Relaxed structures: P-3m1 CaZn2P2(0001) on P63mc InN(10-10)

3 cells of CaZn2P2(0001) on 2 of InN(10-10), with [01-10] along [1-21-3]; the film is strained by +2.1% and −4.7% in the plane and +0.9% along its normal. The learned potential PET-MAD placed the film on the substrate, for up to three pairs of terminations. DFT then relaxed up to 6 Å on each side of the interface, with the rest of the substrate held and the rest of the film rigid, and the same atoms of each slab alone.

The interface (12 Ca, 32 In, 32 N, 24 P and 24 Zn atoms), relaxed in r2SCAN+rVV10:
124
Lattice="3.5404 5.723 0 -3.5404 5.723 0 0 0 64" pbc="T T F"
N -1.771 3.538 7.063
N 1.769 3.538 7.063
In -1.772 5.551 7.352
In 1.768 5.551 7.352
In 0 2.881 7.994
In 0 8.604 7.994
N -0.002 0.724 8.078
N -0.002 6.447 8.078
N -0.001 3.559 10.111
N -0.001 9.282 10.111
In -0.001 5.714 10.179
In -0.001 11.437 10.179
In -1.771 2.888 11.129
In 1.77 2.888 11.129
N -1.772 6.438 11.139
N 1.769 6.438 11.139
N -1.77 3.566 13.184
N 1.77 3.566 13.184
In -1.77 5.734 13.184
In 1.77 5.734 13.184
N 0 0.705 14.206
In 0 2.872 14.206
N 0 6.428 14.206
In 0 8.595 14.206
In 0 0.011 16.25
N 0 3.566 16.25
In 0 5.734 16.25
N 0 9.289 16.25
In -1.77 2.872 17.272
In 1.77 2.872 17.272
N -1.77 6.428 17.272
N 1.77 6.428 17.272
N -1.77 3.566 19.317
N 1.77 3.566 19.317
In -1.77 5.734 19.317
In 1.77 5.734 19.317
N 0 0.705 20.338
In 0 2.872 20.338
N 0 6.428 20.338
In 0 8.595 20.338
In 0 0.011 22.383
N 0 3.566 22.383
In 0 5.734 22.383
N 0 9.289 22.383
In -1.77 2.872 23.405
In 1.77 2.872 23.405
N -1.77 6.428 23.405
N 1.77 6.428 23.405
N -1.747 3.567 25.439
In -1.779 5.737 25.442
N 1.782 3.564 25.461
In 1.762 5.733 25.459
In 0.028 8.571 26.427
N -0.008 0.702 26.47
In 0.011 2.864 26.459
N -0.016 6.41 26.479
N -0.032 3.564 28.541
In -3.481 5.731 28.528
In -0.135 5.728 28.549
N 0.171 9.288 28.468
In 1.865 3.053 29.395
In 1.831 8.307 29.443
N 1.719 6.178 29.484
N -1.822 6.644 29.481
Zn 1.677 5.564 31.414
Zn -1.93 6.948 31.466
Zn -1.879 3.607 31.974
P -0.704 9.215 31.993
P -0.635 1.673 32.275
P -0.568 5.393 32.447
Ca 0.621 3.509 34.096
Ca -3.016 5.471 34.104
Ca 0.527 7.328 34.101
P -1.792 3.53 35.903
P 1.757 5.438 35.906
P -1.786 7.339 35.915
Zn -0.561 1.621 36.624
Zn -0.561 5.436 36.624
Zn -0.561 9.251 36.624
Zn -1.815 3.528 38.42
Zn 1.725 5.436 38.42
Zn -1.815 7.344 38.42
P -0.597 1.62 39.146
P -0.597 5.436 39.146
P -0.597 9.251 39.146
Ca 0.583 3.528 40.949
Ca -2.958 5.436 40.949
Ca 0.583 7.344 40.949
P -1.779 3.53 42.754
P 1.762 5.437 42.754
P -1.779 7.345 42.754
Zn -0.561 1.621 43.478
Zn -0.561 5.436 43.478
Zn -0.561 9.251 43.478
Zn -1.815 3.528 45.275
Zn 1.725 5.436 45.275
Zn -1.815 7.344 45.275
P -0.597 1.62 46
P -0.597 5.436 46
P -0.597 9.251 46
Ca 0.583 3.528 47.803
Ca -2.958 5.436 47.803
Ca 0.583 7.344 47.803
P -1.779 3.53 49.608
P 1.762 5.437 49.608
P -1.779 7.345 49.608
Zn -0.561 1.621 50.332
Zn -0.561 5.436 50.332
Zn -0.561 9.251 50.332
Zn -1.815 3.528 52.129
Zn 1.725 5.436 52.129
Zn -1.815 7.344 52.129
P -0.587 1.619 52.844
P -0.587 5.435 52.844
P -0.587 9.25 52.844
Ca 0.618 3.526 54.63
Ca -2.923 5.434 54.63
Ca 0.618 7.341 54.63
P -1.768 3.527 56.56
P 1.773 5.435 56.56
P -1.768 7.342 56.56
Zn -0.536 1.62 56.935
Zn -0.536 5.435 56.935
Zn -0.536 9.251 56.935

The strained slab of P-3m1 CaZn2P2(0001) alone (12 Ca, 24 P and 24 Zn atoms), relaxed in r2SCAN+rVV10:
60
Lattice="3.5404 5.723 0 -3.5404 5.723 0 0 0 38.4" pbc="T T F"
Zn -1.813 3.501 6.638
Zn 1.727 5.409 6.638
Zn -1.813 7.317 6.638
P -0.587 1.594 7.014
P -0.587 5.409 7.014
P -0.587 9.224 7.014
Ca 0.568 3.501 8.93
Ca -2.972 5.409 8.93
Ca 0.568 7.317 8.93
P -1.765 3.501 10.729
P 1.775 5.409 10.729
P -1.766 7.317 10.729
Zn -0.539 1.594 11.447
Zn -0.539 5.409 11.447
Zn -0.539 9.224 11.447
Zn -1.793 3.501 13.244
Zn 1.747 5.409 13.244
Zn -1.793 7.317 13.244
P -0.575 1.593 13.969
P -0.575 5.409 13.969
P -0.575 9.224 13.969
Ca 0.605 3.501 15.773
Ca -2.936 5.409 15.773
Ca 0.605 7.317 15.773
P -1.757 3.503 17.577
P 1.783 5.41 17.577
P -1.757 7.318 17.577
Zn -0.539 1.594 18.301
Zn -0.539 5.409 18.301
Zn -0.539 9.224 18.301
Zn -1.793 3.501 20.098
Zn 1.747 5.409 20.098
Zn -1.793 7.317 20.098
P -0.575 1.593 20.823
P -0.575 5.409 20.823
P -0.575 9.224 20.823
Ca 0.605 3.501 22.627
Ca -2.936 5.409 22.627
Ca 0.605 7.317 22.627
P -1.757 3.503 24.431
P 1.783 5.41 24.431
P -1.757 7.318 24.431
Zn -0.539 1.594 25.156
Zn -0.539 5.409 25.156
Zn -0.539 9.224 25.156
Zn -1.793 3.501 26.953
Zn 1.747 5.409 26.953
Zn -1.793 7.317 26.953
P -0.565 1.592 27.668
P -0.565 5.408 27.668
P -0.565 9.223 27.668
Ca 0.64 3.499 29.454
Ca -2.901 5.407 29.454
Ca 0.64 7.314 29.454
P -1.746 3.5 31.384
P 1.795 5.408 31.384
P -1.746 7.315 31.384
Zn -0.514 1.593 31.759
Zn -0.514 5.408 31.759
Zn -0.514 9.224 31.759
